Relaxed crystal structures

ZrAlGe (Cmcm), relaxed in r2SCAN:
{"group": "Cmcm", "cell": {"a": 3.874, "b": 14.623, "c": 3.87}, "sites": [["Zr", "4c", 0, 0.0929, 0.25], ["Al", "4c", 0, 0.7519, 0.25], ["Ge", "4c", 0, 0.4281, 0.25]]}
